Relaxed crystal structures

Li2CuPO4 (Pmn21), relaxed in r2SCAN:
{"group": "Pmn2_1", "cell": {"a": 6.177, "b": 5.22, "c": 4.989}, "sites": [["Li", "4b", 0.2497, 0.1759, 0], ["Cu", "2a", 0, 0.3064, 0.4994], ["P", "2a", 0, 0.6787, 0.0046], ["O", "2a", 0, 0.3951, 0.9164], ["O", "2a", 0, 0.6972, 0.3124], ["O", "4b", 0.2022, 0.818, 0.8907]]}

Li7CuF8 (Fm-3m), relaxed in r2SCAN:
{"group": "Fm-3m", "cell": {"a": 8.181}, "sites": [["Cu", "4a", 0, 0, 0], ["Li", "4b", 0.5, 0.5, 0.5], ["Li", "24d", 0, 0.25, 0.25], ["F", "24e", 0.2622, 0, 0], ["F", "8c", 0.25, 0.25, 0.25]]}

Li7CuCl8 (Fm-3m), relaxed in r2SCAN:
{"group": "Fm-3m", "cell": {"a": 10.219}, "sites": [["Cu", "4a", 0, 0, 0], ["Li", "4b", 0.5, 0.5, 0.5], ["Li", "24d", 0, 0.25, 0.25], ["Cl", "24e", 0.2496, 0, 0], ["Cl", "8c", 0.25, 0.25, 0.25]]}

Li11AgF12 (Pmmm), relaxed in r2SCAN:
{"group": "Pmmm", "cell": {"a": 2.86, "b": 8.846, "c": 8.308}, "sites": [["Ag", "1a", 0, 0, 0], ["Li", "1c", 0, 0, 0.5], ["Li", "2m", 0, 0.3485, 0], ["Li", "2n", 0, 0.3381, 0.5], ["Li", "4v", 0.5, 0.1793, 0.2641], ["Li", "2t", 0.5, 0.5, 0.2556], ["F", "2q", 0, 0, 0.2771], ["F", "4u", 0, 0.3376, 0.2584], ["F", "2o", 0.5, 0.2113, 0], ["F", "1f", 0.5, 0.5, 0], ["F", "2p", 0.5, 0.1753, 0.5], ["F", "1h", 0.5, 0.5, 0.5]]}

Li3Cu(SO4)2·2H2O (P1), relaxed in r2SCAN:
{"group": "P1", "cell": {"a": 5.512, "b": 4.832, "c": 8.2, "alpha": 90.16, "beta": 106.23, "gamma": 91.89}, "sites": [["Cu", "1a", 0.2498, 0.4277, 0.9597], ["Li", "1a", 0.7032, 0.9972, 0.0068], ["Li", "1a", 0.5597, 0.4869, 0.3922], ["Li", "1a", 0.4391, 0.987, 0.6025], ["S", "1a", 0.293, -0.0128, 0.2128], ["S", "1a", 0.7016, 0.5051, 0.7842], ["O", "1a", 0.0259, 0.0583, 0.1714], ["O", "1a", 0.9698, 0.5995, 0.8072], ["O", "1a", 0.4336, 0.1116, 0.3794], ["O", "1a", 0.5509, 0.6085, 0.618], ["O", "1a", 0.4093, 0.1037, 0.0811], ["O", "1a", 0.6103, 0.6209, 0.9224], ["O", "1a", 0.3217, 0.6845, 0.2191], ["O", "1a", 0.6789, 0.1986, 0.7853], ["O", "1a", 0.914, 0.4657, 0.4064], ["O", "1a", 0.0851, 0.9723, 0.5832], ["H", "1a", 0.9747, 0.4103, 0.3114], ["H", "1a", 0.0216, 0.9101, 0.6766], ["H", "1a", 0.0017, 0.6401, 0.4519], ["H", "1a", 1.0037, 0.1432, 0.5383]]}

Li7Cu(SO4)4·4H2O (P1), relaxed in r2SCAN:
{"group": "P1", "cell": {"a": 7.251, "b": 9.652, "c": 8.15, "alpha": 90.08, "beta": 102.57, "gamma": 49.21}, "sites": [["Cu", "1a", 0.2642, 0.0973, 0.9605], ["Li", "1a", 0.3013, 0.5956, 0.9938], ["Li", "1a", 0.698, 0.1506, 0.007], ["Li", "1a", 0.7045, 0.648, 0.0057], ["Li", "1a", 0.5576, 0.4671, 0.3946], ["Li", "1a", 0.5602, 0.9651, 0.3918], ["Li", "1a", 0.4438, 0.271, 0.6032], ["Li", "1a", 0.4353, 0.7799, 0.6034], ["S", "1a", 0.2937, 0.3534, 0.2093], ["S", "1a", 0.2927, 0.8513, 0.2092], ["S", "1a", 0.6933, 0.4078, 0.7855], ["S", "1a", 0.7172, 0.8918, 0.7898], ["O", "1a", 0.0242, 0.0226, 0.1697], ["O", "1a", 0.0243, 0.5262, 0.1694], ["O", "1a", 0.9591, 0.3245, 0.81], ["O", "1a", 0.9884, 0.7931, 0.8232], ["O", "1a", 0.4353, 0.3413, 0.3792], ["O", "1a", 0.4352, 0.8382, 0.3784], ["O", "1a", 0.5722, 0.0205, 0.6212], ["O", "1a", 0.5385, 0.5364, 0.6174], ["O", "1a", 0.4042, 0.3574, 0.0778], ["O", "1a", 0.4074, 0.8517, 0.0775], ["O", "1a", 0.6184, 0.0011, 0.9257], ["O", "1a", 0.5972, 0.5131, 0.9231], ["O", "1a", 0.3211, 0.1874, 0.2154], ["O", "1a", 0.322, 0.6841, 0.2115], ["O", "1a", 0.6779, 0.2623, 0.7877], ["O", "1a", 0.6801, 0.7575, 0.7868], ["O", "1a", 0.9121, 0.2772, 0.4084], ["O", "1a", 0.9129, 0.7726, 0.4031], ["O", "1a", 0.0885, 0.4401, 0.5852], ["O", "1a", 0.0824, 0.94, 0.5876], ["H", "1a", 0.972, 0.2146, 0.3145], ["H", "1a", 0.9712, 0.7096, 0.3087], ["H", "1a", 0.0212, 0.4425, 0.6772], ["H", "1a", 0.027, 0.9303, 0.6819], ["H", "1a", 0.0028, 0.3182, 0.4517], ["H", "1a", 0.0056, 0.8116, 0.4469], ["H", "1a", -0.0092, 0.0705, 0.5477], ["H", "1a", 0.0046, 0.5677, 0.5383]]}

Li5Ag3Be4F16·4H2O (P1), relaxed in r2SCAN:
{"group": "P1", "cell": {"a": 5.521, "b": 9.441, "c": 8.558, "alpha": 90.73, "beta": 102.54, "gamma": 89.69}, "sites": [["Ag", "1a", 0.24, 0.247, 0.99], ["Ag", "1a", 0.2515, 0.6813, 0.9569], ["Ag", "1a", 0.8609, 0.4792, -0.008], ["Li", "1a", 0.7271, -0.0222, -0.013], ["Li", "1a", 0.56, 0.2108, 0.3882], ["Li", "1a", 0.5756, 0.7332, 0.3908], ["Li", "1a", 0.4516, 0.4657, 0.5908], ["Li", "1a", 0.4433, 0.982, 0.5905], ["Be", "1a", 0.3612, 0.4809, 0.2475], ["Be", "1a", 0.3191, 0.9743, 0.2023], ["Be", "1a", 0.7002, 0.2213, 0.7529], ["Be", "1a", 0.6967, 0.7365, 0.752], ["F", "1a", 0.0441, 0.0228, 0.1352], ["F", "1a", 0.1027, 0.5526, 0.2167], ["F", "1a", 0.967, 0.2734, 0.7551], ["F", "1a", 0.9715, 0.7765, 0.7649], ["F", "1a", 0.4203, 0.0354, 0.3762], ["F", "1a", 0.519, 0.5388, 0.4047], ["F", "1a", 0.5356, 0.2715, 0.5925], ["F", "1a", 0.5405, 0.7965, 0.5936], ["F", "1a", 0.48, 0.037, 0.0918], ["F", "1a", 0.4816, 0.5104, 0.1041], ["F", "1a", 0.6133, 0.2872, 0.896], ["F", "1a", 0.6195, 0.797, 0.9027], ["F", "1a", 0.3276, 0.3188, 0.2587], ["F", "1a", 0.3499, 0.8123, 0.217], ["F", "1a", 0.6878, 0.0581, 0.7639], ["F", "1a", 0.6615, 0.5722, 0.7459], ["O", "1a", 0.9033, 0.2032, 0.3737], ["O", "1a", 0.9287, 0.7347, 0.4089], ["O", "1a", 0.0967, 0.4647, 0.5566], ["O", "1a", 0.0968, 0.9841, 0.5857], ["H", "1a", 0.9588, 0.1538, 0.2872], ["H", "1a", 1.0117, 0.7024, 0.326], ["H", "1a", 0.0196, 0.4174, 0.6335], ["H", "1a", 0.0173, 0.9522, 0.6695], ["H", "1a", 1.0039, 0.288, 0.3988], ["H", "1a", 1.0152, 0.8181, 0.4608], ["H", "1a", 1.012, 0.0684, 0.5366], ["H", "1a", 1.006, 0.5518, 0.5236]]}
